Relaxed structures: Fm-3m NaBr(100) on Fm-3m Li2Se(110)

3 cells of NaBr(100) on 2 of Li2Se(110), with [011] along [1-10]; the film is strained by +1.1% and −4.7% in the plane and +0.8% along its normal. The learned potential PET-MAD placed the film on the substrate, for up to three pairs of terminations. DFT then relaxed up to 6 Å on each side of the interface, with the rest of the substrate held and the rest of the film rigid, and the same atoms of each slab alone.

The interface (21 Br, 36 Li, 21 Na and 18 Se atoms), relaxed in r2SCAN+rVV10:
96
Lattice="4.2101 0 0 0 11.9079 0 0 0 50.4" pbc="T T F"
Se 0.004 -0.001 6.501
Se 0.004 5.953 6.501
Li 2.107 1.322 6.606
Li 2.109 4.629 6.599
Li 2.107 7.276 6.606
Li 2.109 10.583 6.599
Se 2.108 2.977 8.545
Se 2.108 8.931 8.545
Li 4.21 1.465 8.584
Li 0 4.489 8.588
Li 4.21 7.419 8.584
Li 0 10.443 8.588
Se 0.001 0 10.698
Li 2.105 1.487 10.681
Li 2.109 4.47 10.682
Se 0.001 5.954 10.698
Li 2.105 7.441 10.681
Li 2.109 10.424 10.682
Li 0 1.489 12.776
Se 2.105 2.977 12.776
Li 0 4.465 12.776
Li 0 7.442 12.776
Se 2.105 8.931 12.776
Li 0 10.419 12.776
Se 0 0 14.881
Li 2.105 1.489 14.881
Li 2.105 4.465 14.881
Se 0 5.954 14.881
Li 2.105 7.442 14.881
Li 2.105 10.419 14.881
Li 0 1.489 16.986
Se 2.105 2.977 16.986
Li 0 4.465 16.986
Li 0 7.442 16.986
Se 2.105 8.931 16.986
Li 0 10.419 16.986
Li 2.106 1.459 19.062
Li 2.106 4.495 19.062
Se 0 5.985 19.067
Li 2.105 7.463 19.128
Li 2.105 10.399 19.128
Se 0 11.877 19.067
Li 0.001 1.505 21.114
Se 2.106 2.977 21.121
Li 0.001 4.45 21.114
Li 0.001 7.426 21.234
Li 0.001 10.437 21.235
Se 2.106 8.932 21.35
Se 0.002 0.118 23.184
Li 2.107 1.512 23.193
Li 2.106 4.444 23.192
Se 0.001 5.838 23.183
Li 2.106 7.205 23.34
Li 2.107 10.659 23.339
Br 2.108 2.981 25.564
Na 0.003 0.91 25.935
Na 0.003 5.053 25.935
Br 2.108 7.048 26.18
Br 2.108 10.825 26.183
Na 0.003 8.937 26.262
Br 0.006 1.028 28.949
Br 0.006 4.939 28.948
Na 2.111 2.983 28.961
Na 2.111 6.951 29.072
Br 0.006 8.937 29.142
Na 2.111 10.924 29.073
Na 0.007 0.999 32.006
Br 2.112 2.984 32.006
Na 0.007 4.968 32.006
Br 2.112 6.953 32.006
Na 0.007 8.938 32.006
Br 2.112 10.922 32.006
Br 0.007 0.999 34.975
Na 2.112 2.984 34.975
Br 0.007 4.968 34.975
Na 2.112 6.953 34.975
Br 0.007 8.938 34.975
Na 2.112 10.922 34.975
Na 0.007 0.999 37.945
Br 2.112 2.984 37.945
Na 0.007 4.968 37.945
Br 2.112 6.953 37.945
Na 0.007 8.938 37.945
Br 2.112 10.922 37.945
Br 0.009 0.996 40.894
Na 2.12 2.985 40.934
Br 0.009 4.965 40.894
Na 2.12 6.955 40.934
Br 0.009 8.935 40.894
Na 2.12 10.924 40.934
Na 0.01 0.997 43.809
Na 0.01 4.966 43.809
Na 0.01 8.935 43.809
Br 2.115 2.979 43.95
Br 2.115 6.949 43.95
Br 2.115 10.918 43.95

The strained slab of Fm-3m NaBr(100) alone (21 Br and 21 Na atoms), relaxed in r2SCAN+rVV10:
42
Lattice="4.2101 0 0 0 11.9079 0 0 0 32" pbc="T T F"
Br 2.127 2.977 7.042
Br 2.126 6.946 7.028
Br 2.126 10.916 7.029
Na 0.023 0.996 7.177
Na 0.022 4.96 7.177
Na 0.022 8.932 7.177
Na 2.125 2.978 10.039
Na 2.125 6.945 10.031
Na 2.125 10.918 10.029
Br 0.019 0.99 10.08
Br 0.02 4.964 10.08
Br 0.019 8.931 10.079
Na 0.019 0.997 13.028
Br 2.124 2.981 13.028
Na 0.019 4.966 13.028
Br 2.124 6.951 13.028
Na 0.019 8.935 13.028
Br 2.124 10.92 13.028
Br 0.019 0.997 15.997
Na 2.124 2.981 15.997
Br 0.019 4.966 15.997
Na 2.124 6.951 15.997
Br 0.019 8.935 15.997
Na 2.124 10.92 15.997
Na 0.019 0.997 18.966
Br 2.124 2.981 18.966
Na 0.019 4.966 18.966
Br 2.124 6.951 18.966
Na 0.019 8.935 18.966
Br 2.124 10.92 18.966
Br 0.021 0.994 21.916
Br 0.021 4.963 21.916
Br 0.021 8.933 21.916
Na 2.132 2.983 21.956
Na 2.132 6.952 21.956
Na 2.132 10.922 21.956
Na 0.022 0.994 24.831
Na 0.022 4.964 24.831
Na 0.022 8.933 24.831
Br 2.126 2.977 24.972
Br 2.126 6.946 24.972
Br 2.126 10.916 24.972
